Relaxed point defects in ZrNbP3O12 (R3c)

Each is one defect in a periodic cell, named by the atoms that it adds and removes. Nearby atoms may have rearranged, and its site needn't be the most stable one. Unless it was free, the lattice is the bulk crystal's, which may come from another functional.

O in place of one P atom (Nb6O73P17Zr6, charge -2, atomic moments summing to 0.9 μB), loosely relaxed in r2SCAN:
102
Lattice="0 5.0865 -7.5113 0 10.1731 7.5113 13.2152 7.6298 0" pbc="T T T"
Nb 4.401 7.627 -6.392
O 11.542 12.501 -6.36
O 0.624 6.598 -6.296
O 2.782 7.376 -5.351
O 4.964 9.117 -5.22
P 1.258 7.193 -5.065
P 10.773 12.723 -5.084
P 5.6 10.515 -5.044
O 7.097 10.369 -4.904
O 0.682 8.589 -4.831
O 9.858 11.534 -4.844
O 11.647 13.019 -3.889
O 0.709 3.568 -3.781
O 1.137 6.33 -3.834
Zr 8.818 10.142 -3.793
O 5.002 11.12 -3.764
O 11.899 16.216 -2.931
O 3.796 4.072 -2.568
Nb 4.448 12.686 -2.616
O 7.716 8.897 -2.533
O 10.399 9.856 -2.517
O 1.594 9.97 -2.505
O 8.188 11.687 -2.529
Nb 13.191 12.814 -2.53
O 12.446 19.067 -2.375
O 11.053 16.469 -1.915
O 8.314 6.678 -1.569
O 3.335 11.493 -1.552
O 10.315 15.347 -1.643
O 12.06 11.453 -1.535
O 6.03 12.358 -1.479
O 12.817 14.147 -1.494
O 3.964 14.264 -1.544
O 1.629 4.674 -1.433
P 3.133 4.655 -1.342
P 7.573 8.016 -1.321
P 2.443 10.242 -1.279
P 11.311 10.152 -1.343
P 7.566 12.295 -1.3
P 11.885 19.865 -1.211
O 3.678 6.057 -1.121
O 6.116 7.718 -1.069
O 12.246 8.99 -1.123
O 3.388 9.074 -1.069
O 8.075 13.708 -1.096
O 7.905 16.776 -1.096
O 3.492 3.787 -0.101
O 8.224 8.653 -0.086
O 10.42 10.349 -0.074
O 1.609 10.559 -0.058
O 7.834 11.436 -0.054
Zr 8.862 15.301 -0.057
O 3.904 16.274 -0.097
Zr 4.351 7.617 -0.015
Zr 0.039 15.182 -0.016
O 6.069 18.073 -0.005
O 12.034 19.118 0.093
O 12.707 16.351 0.191
Nb 8.869 10.142 1.121
O 9.735 16.715 1.143
Nb 13.185 17.723 1.143
O 2.707 7.479 1.223
O 5.109 9.095 1.237
O 0.981 13.948 1.243
O 9.699 13.901 1.194
O 7.222 15.267 1.194
O 5.269 6.269 1.266
O 9.853 8.88 2.215
O 7.265 9.842 2.236
O 0.644 11.724 2.309
O 9.42 11.672 2.256
O 5.397 16.539 2.278
O 1.174 9.055 2.424
P 9.994 13.097 2.437
P 6.357 15.34 2.428
P 10.156 17.373 2.447
P 1.931 7.746 2.49
P 5.742 9.705 2.459
P 1.247 13.084 2.493
O 11.647 17.635 2.476
O 2.791 12.952 2.571
O 11.49 13.016 2.632
O 5.557 14.07 2.594
O 9.375 18.662 2.634
O 5.174 11.079 2.71
O 0.991 6.578 2.754
O 9.844 16.42 3.629
Zr 0.004 5.108 3.722
O 2.917 7.872 3.679
O 5.55 8.789 3.684
Zr 4.414 12.728 3.685
O 9.308 13.705 3.677
O 7.212 15.598 3.68
Nb 8.81 15.28 4.872
O 3.447 11.398 4.958
O 6.037 12.531 5.028
O 7.69 14.117 6.002
O 10.361 14.959 6.007
P 3.251 10.54 6.175
P 6.898 12.804 6.225
O 12.52 16.153 6.345
O 1.785 10.286 6.413

Zr in place of one O atom (Nb6O71P18Zr7, charge +2), loosely relaxed in r2SCAN:
102
Lattice="0 5.0865 -7.5113 0 10.1731 7.5113 13.2152 7.6298 0" pbc="T T T"
Nb 4.435 7.609 -6.37
O 11.552 12.584 -6.306
O 0.691 6.446 -6.204
O 2.877 7.119 -5.2
O 4.861 9.116 -5.2
P 10.699 12.704 -5.057
P 1.363 7.066 -4.983
P 5.407 10.551 -5.022
O 9.807 11.493 -4.922
O 0.867 8.51 -4.839
O 6.903 10.485 -4.801
O 0.626 3.582 -3.788
Zr 0.134 10.028 -3.807
Zr 8.654 10.167 -3.829
O 4.715 11.133 -3.776
O 11.594 12.886 -3.818
O 1.029 6.279 -3.718
O 10.477 9.698 -2.801
O 8.291 11.701 -2.554
Nb 13.152 12.618 -2.558
Nb 4.447 12.731 -2.615
O 3.628 4.018 -2.464
O 12.325 16.424 -2.533
O 7.729 8.953 -2.422
O 1.456 10.223 -2.275
O 8.334 6.667 -1.593
O 12.289 8.641 -1.56
O 12.143 11.181 -1.634
O 6.049 12.234 -1.567
P 11.3 9.88 -1.544
O 12.564 14.165 -1.486
O 4.024 14.316 -1.543
O 1.476 4.693 -1.4
O 3.324 11.63 -1.436
P 7.552 7.977 -1.284
P 7.577 12.244 -1.345
P 11.985 15.593 -1.313
P 3.027 4.635 -1.227
O 3.409 9.141 -1.176
P 2.499 10.352 -1.174
P 12.049 20.528 -1.184
O 6.093 7.639 -1.078
O 8.018 13.67 -1.144
O 10.493 15.502 -1.139
O 3.508 6.055 -1.025
O 7.783 16.718 -0.977
O 12.522 19.19 -0.524
O 10.487 9.981 -0.254
O 7.912 11.376 -0.117
O 3.862 16.298 -0.087
O 3.303 3.762 0.014
Zr 4.314 7.673 -0.038
O 8.154 8.57 0.012
Zr 8.777 15.178 -0.047
O 12.635 16.218 -0.049
O 6.003 18.237 -0.045
Zr 0.017 15.138 0.084
O 1.838 10.498 0.209
Nb 13.202 17.848 0.936
Nb 8.851 10.098 1.104
O 9.92 13.858 1.119
O 2.624 7.751 1.236
O 5.146 9.143 1.188
O 0.793 13.641 1.225
O 7.172 14.872 1.228
O 5.085 6.286 1.278
O 9.373 16.54 1.36
O 11.331 17.913 2.047
O 7.27 9.934 2.23
O 9.546 11.654 2.167
O 5.595 16.576 2.15
O 9.844 8.892 2.294
P 5.735 9.732 2.443
P 10.11 13.085 2.397
P 9.875 17.442 2.417
P 1.902 7.742 2.55
O 0.797 8.888 2.503
P 1.169 12.963 2.535
P 6.417 15.296 2.459
O 0.433 11.579 2.588
O 2.661 12.797 2.619
O 9.003 18.647 2.58
O 1.148 6.443 2.769
O 5.133 11.081 2.765
O 11.593 12.975 2.762
O 5.451 14.208 2.869
O 5.559 8.755 3.632
O 9.402 13.785 3.588
O 7.392 15.658 3.604
O 2.816 8.069 3.736
Zr 12.573 17.502 3.698
Zr 4.387 12.719 3.782
O 10.198 16.706 3.756
Nb 8.889 15.25 4.899
O 12.703 15.711 4.889
O 3.285 11.401 4.988
O 6 12.521 5.059
O 7.788 14.041 5.944
O 10.525 15.096 5.922
P 3.218 10.526 6.209
P 6.877 12.8 6.247
O 1.761 10.149 6.495

Zr in place of one O atom (Nb6O71P18Zr7, charge +4), loosely relaxed in r2SCAN:
102
Lattice="0 5.0865 -7.5113 0 10.1731 7.5113 13.2152 7.6298 0" pbc="T T T"
Nb 4.514 7.513 -6.357
O 11.519 12.575 -6.384
O 0.601 6.594 -6.22
O 2.844 7.214 -5.268
O 4.856 9.133 -5.281
P 10.642 12.828 -5.196
P 1.324 7.293 -5.11
O 0.901 8.789 -5.107
O 7.005 10.366 -4.964
P 5.508 10.52 -5.043
O 9.78 11.65 -4.871
O 0.535 3.708 -3.927
O 11.603 13.117 -3.947
Zr 8.735 10.196 -3.839
O 0.949 6.593 -3.743
O 4.933 11.116 -3.737
Zr 13.134 17.642 -3.632
Nb 13.113 12.744 -2.869
O 1.724 10.135 -2.663
O 3.772 4.23 -2.56
O 7.729 8.862 -2.609
O 7.994 11.696 -2.625
Nb 4.42 12.696 -2.598
O 10.345 10.137 -2.506
O 12.619 16.302 -2.234
O 3.776 14.293 -1.674
O 8.349 6.658 -1.595
O 12.037 11.731 -1.596
O 5.979 12.584 -1.497
O 1.451 4.534 -1.423
P 7.656 8.012 -1.375
P 2.5 10.221 -1.37
O 3.369 11.494 -1.425
P 7.521 12.35 -1.364
P 11.96 19.989 -1.383
P 3.039 4.508 -1.316
P 11.204 10.408 -1.309
O 3.364 8.985 -1.192
O 6.181 7.713 -1.054
O 12.208 9.293 -1.082
O 8.214 13.668 -1.133
O 7.88 16.686 -1.099
O 3.165 5.996 -0.797
O 0 6.726 -0.752
O 10.875 15.395 -0.768
P 12.329 15.841 -0.777
O 8.318 8.698 -0.173
O 3.275 3.662 -0.075
Zr 4.472 7.674 -0.08
Zr 13.162 7.75 -0.119
O 1.547 10.339 -0.146
O 7.678 11.422 -0.143
O 3.944 16.198 -0.059
O 6.03 18.07 -0.055
O 12.254 19.097 -0.13
O 10.368 10.67 -0.05
Zr 8.922 15.249 -0.021
Zr 1.325 5.799 0.38
O 2.467 7.401 1.075
Nb 8.72 10.239 1.06
O 0.941 13.967 1.121
Nb 13.194 17.935 1.101
O 4.863 9.159 1.184
O 7.239 15.022 1.164
O 5.104 6.322 1.298
O 9.874 13.94 1.32
O 9.391 16.796 1.252
O 7.102 9.777 2.105
O 11.616 17.491 2.088
O 9.829 9.024 2.169
O 9.157 11.734 2.24
O 5.575 16.541 2.248
O 0.944 8.959 2.268
O 0.56 11.773 2.252
P 1.243 13.166 2.334
O 0.819 6.433 2.384
P 5.598 9.711 2.401
P 6.441 15.248 2.41
P 1.764 7.704 2.458
P 9.977 13.021 2.504
P 10.085 17.366 2.454
O 5.487 14.104 2.645
O 5.072 11.094 2.69
O 2.69 13.013 2.663
O 9.597 18.761 2.747
O 11.43 12.606 2.757
O 2.69 7.732 3.616
O 5.363 8.765 3.587
O 7.321 15.509 3.638
Zr 4.475 12.722 3.72
O 9.98 16.437 3.667
O 9.41 13.672 3.775
O 12.533 14.197 4.913
Nb 8.852 15.243 4.882
O 3.428 11.555 5.046
O 6.066 12.574 4.998
O 7.767 14.069 6.029
O 10.438 14.972 6.024
P 3.206 10.604 6.192
P 6.946 12.769 6.211
O 12.553 16.273 6.302
O 1.725 10.467 6.446

Zr in place of one O atom (Nb6O71P18Zr7, charge +6), loosely relaxed in r2SCAN:
102
Lattice="0 5.0865 -7.5113 0 10.1731 7.5113 13.2152 7.6298 0" pbc="T T T"
O 11.554 11.821 -6.733
Nb 4.484 7.642 -6.438
O 0.637 6.689 -6.191
O 2.928 7.099 -5.284
O 4.904 9.175 -5.343
P 10.794 12.414 -5.31
P 5.435 10.606 -5.152
P 1.447 7.209 -4.993
O 6.931 10.529 -4.852
O 9.94 11.266 -4.898
O 1.062 8.666 -4.808
O 11.917 12.764 -4.371
Zr 8.581 10.046 -3.907
O 4.689 11.159 -3.932
O 0.827 3.575 -3.782
O 1.089 6.373 -3.756
Nb 0.054 5.059 -2.695
O 7.696 8.683 -2.722
Nb 4.484 12.652 -2.655
O 3.624 3.949 -2.569
O 10.494 9.253 -2.609
O 12.343 16.498 -2.539
O 1.365 10.435 -2.388
O 8.465 11.434 -2.427
O 11.996 11.257 -1.951
O 6.148 12.117 -1.735
O 7.953 6.522 -1.556
O 12.652 14.229 -1.566
O 1.475 4.686 -1.483
P 11.277 10.03 -1.452
P 7.39 7.97 -1.412
O 3.388 11.517 -1.432
P 7.643 12.137 -1.359
O 4.136 14.154 -1.44
P 3.055 4.57 -1.324
P 2.373 10.393 -1.27
P 12.031 15.642 -1.335
O 5.909 7.9 -1.184
O 12.279 8.808 -1.222
O 8.097 13.567 -1.196
O 3.538 5.977 -1.079
O 3.028 9.057 -1.087
O 10.555 15.455 -1.138
O 7.752 16.575 -1.019
P 11.607 20.819 -0.353
O 8.162 8.64 -0.264
O 10.422 10.312 -0.265
O 3.283 3.654 -0.1
Zr 4.201 7.659 -0.069
Zr 8.839 15.092 -0.085
O 4.123 16.206 -0.065
O 12.632 16.408 -0.071
O 6.035 18.186 -0.107
O 1.516 10.705 0.04
O 7.825 11.362 -0.023
Zr 0.506 15.353 0.067
O 11.888 19.462 0.154
O 5.231 6.338 1.13
Nb 8.783 10.041 1.062
Nb 0.062 10.217 1.14
O 4.999 9.148 1.172
O 9.744 13.706 1.157
O 2.649 7.488 1.34
O 1.115 13.919 1.263
O 7.3 15.049 1.294
O 9.809 16.482 1.27
O 10.034 8.558 1.764
O 7.274 9.627 2.149
O 5.621 16.665 2.207
O 1.026 9.103 2.321
O 9.4 11.529 2.289
O 0.399 11.776 2.304
P 5.709 9.675 2.386
P 6.282 15.299 2.356
P 10.026 17.381 2.406
O 9.318 18.697 2.362
P 1.321 13.011 2.491
P 9.964 12.975 2.451
O 5.29 14.191 2.51
P 1.877 7.768 2.591
O 2.753 12.597 2.593
O 5.363 11.113 2.665
O 11.591 17.618 2.724
O 11.447 12.894 2.789
O 0.795 6.732 2.851
Zr 0.05 4.996 3.618
O 5.461 8.766 3.613
O 9.309 13.783 3.645
Zr 4.523 12.684 3.682
O 7.07 15.416 3.742
O 2.744 8.031 3.817
O 9.755 16.715 3.843
O 6.21 12.729 4.926
Nb 8.533 15.184 4.864
Zr 11.417 17.527 4.873
O 3.769 11.269 4.952
O 10.447 15.928 6.143
P 3.553 10.474 6.192
P 6.951 12.731 6.231
O 7.996 13.928 6.159
O 12.725 16.407 6.254
O 2.019 10.348 6.388

Zr in place of one O atom (Nb6O71P18Zr7, charge +3, atomic moments summing to 0.9 μB), loosely relaxed in r2SCAN:
102
Lattice="0 5.0865 -7.5113 0 10.1731 7.5113 13.2152 7.6298 0" pbc="T T T"
Nb 4.422 7.612 -6.361
O 0.747 6.412 -6.211
O 11.608 12.612 -6.244
O 2.898 7.098 -5.158
O 4.853 9.127 -5.204
P 1.383 7.049 -4.976
P 5.396 10.563 -5.028
P 10.694 12.706 -5.035
O 0.882 8.496 -4.879
O 9.822 11.475 -4.932
O 6.898 10.489 -4.829
Zr 0.143 10.011 -3.851
Zr 8.644 10.145 -3.862
O 0.567 3.57 -3.847
O 4.719 11.153 -3.781
O 11.547 12.9 -3.766
O 1.005 6.27 -3.718
O 10.519 9.617 -2.867
O 8.328 11.676 -2.567
Nb 13.141 12.592 -2.57
Nb 4.461 12.765 -2.635
O 7.718 8.923 -2.46
O 12.387 16.385 -2.546
O 3.674 4.031 -2.437
O 1.471 10.268 -2.322
O 12.165 11.108 -1.659
O 8.302 6.649 -1.607
O 12.288 8.553 -1.626
P 11.295 9.835 -1.583
O 6.086 12.277 -1.612
O 3.371 11.634 -1.453
O 12.582 14.133 -1.461
O 4.034 14.328 -1.531
O 1.473 4.64 -1.438
P 7.611 12.253 -1.371
P 7.512 7.967 -1.305
P 12.015 15.564 -1.333
P 3.02 4.628 -1.217
O 3.395 9.132 -1.218
P 2.53 10.37 -1.237
O 8.079 13.672 -1.16
O 6.052 7.641 -1.086
O 10.527 15.515 -1.142
O 3.447 6.061 -0.989
P 11.921 20.531 -1.048
O 7.811 16.729 -0.922
O 12.52 19.166 -0.574
O 10.487 9.908 -0.303
O 7.924 11.378 -0.138
O 12.676 16.222 -0.068
O 3.843 16.305 -0.074
O 3.284 3.756 0.03
Zr 4.263 7.685 -0.02
O 8.125 8.568 -0.016
Zr 8.82 15.167 -0.031
O 5.984 18.232 -0.047
Zr 0.055 15.106 0.133
O 1.858 10.534 0.152
Nb 0.028 10.233 0.811
Nb 8.823 10.082 1.088
O 9.93 13.817 1.109
O 5.115 9.173 1.157
O 0.819 13.567 1.181
O 7.21 14.894 1.234
O 5.05 6.306 1.281
O 2.533 7.869 1.281
O 9.545 16.481 1.407
O 5.6 16.577 2.143
O 11.467 17.955 2.097
O 7.248 9.939 2.201
O 9.526 11.631 2.174
O 9.82 8.876 2.273
P 5.708 9.762 2.408
P 10.093 13.058 2.399
P 6.42 15.304 2.447
P 10.002 17.46 2.412
P 1.157 12.915 2.524
O 9.084 18.634 2.533
P 1.816 7.836 2.604
O 0.686 8.984 2.616
O 0.424 11.532 2.572
O 5.123 11.115 2.732
O 2.648 12.785 2.651
O 1.05 6.532 2.801
O 11.567 12.952 2.8
O 5.477 14.204 2.872
O 5.525 8.787 3.598
O 9.373 13.794 3.572
O 7.395 15.68 3.601
O 2.763 8.107 3.78
Zr 4.389 12.725 3.791
O 10.353 16.795 3.803
Zr 12.459 17.552 3.942
Nb 8.818 15.215 4.9
O 3.291 11.41 4.994
O 6.01 12.457 5.067
O 12.67 15.94 5.093
O 7.751 14.029 5.937
O 10.493 15.047 5.918
P 3.218 10.533 6.213
P 6.86 12.763 6.265
O 1.758 10.152 6.485

Zr in place of one O atom (Nb6O71P18Zr7, charge +5, atomic moments summing to 0.6 μB), loosely relaxed in r2SCAN:
102
Lattice="0 5.0865 -7.5113 0 10.1731 7.5113 13.2152 7.6298 0" pbc="T T T"
Nb 4.488 7.543 -6.353
O 0.618 6.7 -6.346
O 11.624 12.556 -6.286
O 2.817 7.269 -5.266
O 4.859 9.131 -5.262
P 1.295 7.372 -5.198
P 10.662 12.831 -5.168
P 5.511 10.533 -5.079
O 7.003 10.371 -4.957
O 9.786 11.652 -4.882
O 0.585 3.9 -3.994
Zr 8.744 10.176 -3.873
O 11.542 13.157 -3.868
O 0.815 6.786 -3.839
O 4.899 11.186 -3.821
Zr 13.101 17.683 -3.594
Nb 13.09 12.825 -2.823
O 7.747 8.832 -2.657
O 1.713 10.085 -2.692
O 10.349 10.103 -2.557
O 8.038 11.674 -2.603
Nb 4.394 12.716 -2.603
O 12.529 19.181 -2.423
O 3.927 4.011 -2.333
O 12.656 16.224 -2.195
O 12.072 11.666 -1.658
O 8.365 6.666 -1.562
O 3.764 14.273 -1.571
O 1.486 4.543 -1.519
O 3.337 11.481 -1.453
O 5.964 12.537 -1.546
P 7.646 8.019 -1.403
P 2.45 10.23 -1.372
P 7.51 12.332 -1.367
P 3.049 4.59 -1.32
P 11.175 10.384 -1.342
P 11.912 19.957 -1.262
O 6.166 7.734 -1.107
O 3.26 8.987 -1.09
O 12.142 9.246 -1.084
O 8.146 13.68 -1.113
O 3.209 6.084 -0.992
P 12.281 15.432 -0.957
O 13.203 14.12 -0.874
O 10.824 15.102 -0.931
O 7.906 16.76 -0.933
O 8.296 8.724 -0.207
O 1.431 10.434 -0.198
O 3.823 16.378 -0.166
Zr 4.462 7.638 -0.121
Zr 13.153 7.754 -0.146
O 10.335 10.705 -0.104
O 7.645 11.43 -0.123
O 5.951 18.14 -0.086
Zr 8.9 15.217 0.024
O 12.194 19.146 0.049
O 3.054 3.97 0.141
Zr 1.428 5.417 0.59
Nb 8.697 10.225 1.046
O 1.061 14.023 1.068
O 5.154 6.261 1.199
O 2.508 7.099 1.159
O 4.827 9.085 1.207
O 9.708 16.696 1.216
Nb 0.097 10.505 1.269
O 9.883 13.874 1.31
O 7.287 15.073 1.253
O 1.059 8.933 2.081
O 9.855 9.017 2.108
O 7.092 9.71 2.092
O 0.943 3.858 2.19
O 5.517 16.538 2.211
O 9.126 11.699 2.269
O 11.77 17.566 2.253
O 0.706 6.441 2.433
P 1.752 7.633 2.444
P 5.582 9.703 2.374
O 0.738 11.902 2.357
P 1.371 13.353 2.353
P 9.924 12.994 2.527
P 6.458 15.311 2.48
P 10.206 17.351 2.476
O 5.108 11.128 2.556
O 2.808 13.238 2.712
O 9.6 18.715 2.688
O 5.572 14.136 2.77
O 11.37 12.589 2.872
O 2.612 7.738 3.648
O 5.296 8.859 3.629
Zr 4.558 12.666 3.728
O 9.311 13.701 3.747
O 7.317 15.7 3.68
O 10.037 16.432 3.695
O 3.421 11.408 4.872
Nb 8.847 15.271 4.896
O 6.117 12.408 5.017
O 7.694 14.096 5.978
P 3.159 10.602 6.117
O 10.4 14.907 6.075
P 6.934 12.775 6.234
O 1.67 10.481 6.335
O 12.501 16.247 6.349

Zr in place of one Nb atom (Nb5O72P18Zr7, charge -1), loosely relaxed in r2SCAN:
102
Lattice="0 5.0865 -7.5113 0 10.1731 7.5113 13.2152 7.6298 0" pbc="T T T"
Nb 4.427 7.638 -6.39
O 0.694 6.6 -6.313
O 11.566 12.567 -6.297
O 2.843 7.337 -5.32
O 4.937 9.154 -5.243
P 1.31 7.219 -5.082
P 5.583 10.543 -5.06
P 10.717 12.771 -5.066
O 0.763 8.624 -4.905
O 7.067 10.357 -4.859
O 9.789 11.58 -4.901
O 0.585 3.51 -3.842
O 1.108 6.371 -3.845
Zr 8.818 10.173 -3.799
O 4.932 11.18 -3.817
O 11.548 13.03 -3.828
O 3.74 4.05 -2.566
Zr 0.004 5.087 -2.605
O 1.649 10.017 -2.571
Nb 4.385 12.714 -2.636
O 7.83 8.83 -2.55
O 10.419 10.004 -2.537
O 8.108 11.658 -2.534
O 12.274 16.476 -2.534
O 8.311 6.623 -1.516
O 3.314 11.523 -1.51
O 5.962 12.389 -1.513
O 3.889 14.254 -1.525
O 1.625 4.698 -1.408
O 12.079 11.496 -1.419
O 12.749 14.305 -1.401
P 3.132 4.654 -1.322
P 7.603 7.987 -1.327
P 2.47 10.236 -1.332
P 11.266 10.227 -1.304
P 7.494 12.279 -1.31
P 12.034 15.632 -1.303
P 11.934 19.931 -1.314
O 3.704 6.045 -1.13
O 6.125 7.743 -1.133
O 12.163 9.025 -1.104
O 3.41 9.074 -1.116
O 8.043 13.672 -1.103
O 10.538 15.431 -1.134
O 7.849 16.694 -1.138
O 3.497 3.781 -0.094
Zr 4.39 7.621 -0.056
O 8.206 8.634 -0.072
O 10.337 10.402 -0.069
O 1.583 10.459 -0.098
O 7.714 11.405 -0.065
Zr 8.833 15.252 -0.062
O 3.901 16.265 -0.08
O 12.597 16.359 -0.057
O 12.162 19.084 -0.052
Zr 13.205 7.646 -0.025
O 6.07 18.068 -0.04
Nb 8.792 10.154 1.118
Nb 13.207 17.819 1.124
O 5.332 6.297 1.229
O 2.753 7.467 1.203
O 5.067 9.127 1.208
O 0.968 13.922 1.194
O 9.745 13.898 1.206
O 7.192 15.135 1.209
O 9.539 16.728 1.212
O 9.819 8.935 2.222
O 1.083 8.984 2.238
O 0.565 11.698 2.206
O 7.206 9.829 2.255
O 9.278 11.698 2.256
O 5.488 16.593 2.267
O 11.644 17.518 2.284
P 1.913 7.696 2.43
P 5.679 9.738 2.438
P 1.215 13.09 2.428
P 9.97 13.066 2.438
P 6.355 15.331 2.442
P 10.116 17.369 2.444
O 0.974 6.536 2.65
O 2.709 12.87 2.591
O 5.451 14.138 2.644
O 9.511 18.739 2.642
O 5.134 11.127 2.659
O 11.448 12.848 2.657
O 2.804 7.922 3.669
O 5.432 8.851 3.675
Zr 4.406 12.735 3.711
Zr 13.206 12.701 3.701
O 9.333 13.73 3.676
O 7.237 15.567 3.684
O 9.883 16.483 3.683
Nb 8.824 15.264 4.881
O 3.461 11.392 4.97
O 6.04 12.562 4.99
O 12.542 14.2 4.984
O 7.747 14.06 5.998
O 10.398 14.931 5.996
P 3.227 10.554 6.197
P 6.905 12.775 6.2
O 1.748 10.349 6.412
O 12.479 16.239 6.38

Zr in place of one P atom (Nb6O72P17Zr7, charge -1), relaxed in r2SCAN:
102
Lattice="0 5.0865 -7.5113 0 10.1731 7.5113 13.2152 7.6298 0" pbc="T T T"
Nb 4.374 7.643 -6.355
O 0.53 6.606 -6.286
O 11.717 12.253 -6.229
O 2.757 7.224 -5.344
O 4.846 9.134 -5.174
P 1.222 7.238 -5.101
P 10.808 12.644 -5.095
O 0.813 8.69 -5.01
P 5.448 10.545 -5.022
O 9.759 11.573 -4.864
O 6.939 10.439 -4.793
O 0.795 3.658 -3.973
O 0.959 6.448 -3.816
Zr 8.714 10.157 -3.805
O 4.753 11.165 -3.807
O 11.614 12.909 -3.821
O 12.173 16.59 -2.893
Nb 0.046 4.985 -2.67
O 10.388 9.83 -2.634
Nb 4.379 12.702 -2.583
O 3.84 4.042 -2.518
O 7.722 8.878 -2.518
O 1.606 9.925 -2.549
O 8.174 11.65 -2.427
O 12.226 11.23 -1.709
O 1.644 4.637 -1.564
O 8.386 6.675 -1.569
O 3.164 11.584 -1.546
O 5.891 12.07 -1.488
O 10.012 15.142 -1.456
P 11.255 10.079 -1.423
O 12.803 13.893 -1.417
O 3.949 14.24 -1.427
P 11.973 19.882 -1.355
P 3.155 4.649 -1.322
P 7.62 7.991 -1.304
P 2.416 10.237 -1.321
Zr 11.849 15.603 -1.316
P 7.416 12.184 -1.234
O 3.617 6.075 -1.08
O 12.067 8.845 -1.099
O 3.474 9.167 -1.103
O 6.167 7.673 -1.032
O 7.686 13.64 -0.979
O 7.73 16.774 -1.01
O 10.385 10.479 -0.21
O 12.076 18.906 -0.18
O 3.379 3.792 -0.053
O 8.284 8.637 -0.079
O 1.541 10.424 -0.081
Zr 8.639 15.221 -0.073
O 3.951 16.283 -0.06
Zr 4.382 7.681 -0.018
O 7.736 11.347 0.025
Zr 0.07 15.215 -0.034
O 5.982 18.234 -0.013
O 12.671 16.244 0.399
O 9.718 16.717 1.046
Nb 8.91 10.138 1.121
O 1.335 14.05 1.113
O 5.165 6.246 1.244
O 2.741 7.799 1.215
O 9.597 13.862 1.151
Nb 13.159 17.837 1.203
O 5.249 9.061 1.294
O 7.154 15.294 1.354
O 10.073 8.879 2.068
O 0.527 11.905 2.076
O 9.5 11.649 2.243
O 7.403 9.739 2.335
P 1.389 13.138 2.315
P 10.046 17.414 2.345
P 10.007 13.114 2.389
O 5.391 16.652 2.383
O 11.548 17.779 2.38
P 1.957 7.935 2.498
O 1.117 9.226 2.469
P 5.865 9.656 2.534
O 11.51 13.133 2.502
P 6.268 15.392 2.55
O 9.243 18.693 2.541
O 2.824 12.731 2.581
O 5.382 14.173 2.636
O 1.099 6.715 2.689
O 5.348 11.063 2.764
O 9.776 16.463 3.539
Zr 0.031 5.16 3.592
O 9.324 13.714 3.645
O 2.911 8.123 3.698
Zr 4.507 12.684 3.724
O 5.607 8.768 3.772
O 7.111 15.556 3.827
Nb 8.833 15.279 4.842
O 12.607 14.253 4.913
O 3.592 11.347 4.983
O 6.104 12.72 5.006
O 10.458 15.009 5.893
O 7.813 14.134 6.098
P 3.294 10.548 6.219
P 6.887 12.908 6.275
O 1.797 10.43 6.383
O 12.606 16.128 6.479

Nb in place of one O atom (Nb7O71P18Zr6, charge +1, atomic moments summing to 1.7 μB), loosely relaxed in r2SCAN:
102
Lattice="0 5.0865 -7.5113 0 10.1731 7.5113 13.2152 7.6298 0" pbc="T T T"
Nb 4.437 7.63 -6.376
O 11.571 12.63 -6.266
O 0.806 6.451 -6.248
O 4.942 9.167 -5.261
O 2.883 7.322 -5.216
P 1.361 7.138 -5.033
P 5.585 10.545 -5.005
P 10.757 12.834 -5.019
O 0.707 8.499 -4.88
O 7.07 10.369 -4.808
O 9.869 11.64 -4.765
O 0.5 3.542 -3.804
O 1.156 6.281 -3.778
Zr 8.825 10.189 -3.758
O 11.669 13.107 -3.798
O 4.917 11.13 -3.74
O 1.733 9.974 -2.748
Nb 0.01 5.087 -2.615
Nb 4.401 12.678 -2.565
O 12.169 16.537 -2.596
O 3.718 4.059 -2.496
O 7.918 8.808 -2.51
O 10.469 10.008 -2.502
O 8.07 11.618 -2.492
O 8.389 6.589 -1.496
P 2.499 10.125 -1.46
O 12.079 11.595 -1.465
O 3.891 14.251 -1.532
O 12.924 14.394 -1.472
P 11.973 19.979 -1.46
O 1.563 4.75 -1.442
O 3.243 11.474 -1.444
O 5.939 12.354 -1.446
P 3.099 4.646 -1.263
P 7.712 7.96 -1.29
P 11.284 10.279 -1.264
P 7.478 12.233 -1.26
P 11.993 15.737 -1.307
O 3.472 8.983 -1.244
O 10.529 15.339 -1.194
O 6.227 7.717 -1.076
O 8.03 13.621 -1.07
O 7.748 16.654 -1.136
O 3.631 6.043 -1.013
O 12.263 9.153 -1.015
O 1.477 10.059 -0.27
O 12.204 19.107 -0.188
Zr 4.497 7.627 -0.052
Zr 8.779 15.239 -0.088
O 3.879 16.261 -0.051
O 6.003 18.13 -0.086
O 3.336 3.752 -0.033
O 8.322 8.603 -0.033
O 10.369 10.485 -0.038
O 7.689 11.347 -0.029
Nb 0.664 8.021 0.198
O 9.417 16.792 1.14
Nb 13.07 17.987 1.129
O 2.728 7.523 1.188
O 5.05 9.155 1.205
Nb 8.788 10.157 1.165
O 0.763 13.755 1.202
O 9.797 13.953 1.171
O 7.198 15.049 1.232
O 5.316 6.349 1.319
O 1.048 8.917 2.201
O 9.29 11.733 2.214
O 5.536 16.606 2.228
O 11.536 17.521 2.171
O 9.874 9.004 2.317
O 7.193 9.807 2.281
O 0.765 11.575 2.415
P 9.994 13.097 2.389
P 6.335 15.301 2.435
P 9.993 17.393 2.388
O 0.956 6.484 2.461
P 1.922 7.675 2.494
P 5.66 9.72 2.465
P 1.184 13.064 2.476
O 11.479 12.867 2.583
O 2.685 13.095 2.64
O 5.375 14.159 2.644
O 9.477 18.79 2.612
O 5.098 11.095 2.731
Zr 13.205 12.66 3.636
O 9.361 13.742 3.632
O 9.802 16.501 3.615
O 2.736 7.816 3.746
O 5.389 8.775 3.664
Zr 4.382 12.743 3.733
O 7.196 15.52 3.7
Nb 8.799 15.234 4.843
O 12.669 14.259 4.881
O 3.413 11.413 5.005
O 6.037 12.629 4.952
O 10.452 14.903 5.857
O 7.793 14.027 6.008
P 3.214 10.549 6.22
P 6.877 12.788 6.185
O 12.457 16.296 6.298
O 1.746 10.284 6.453
Zr 13.206 17.802 7.495
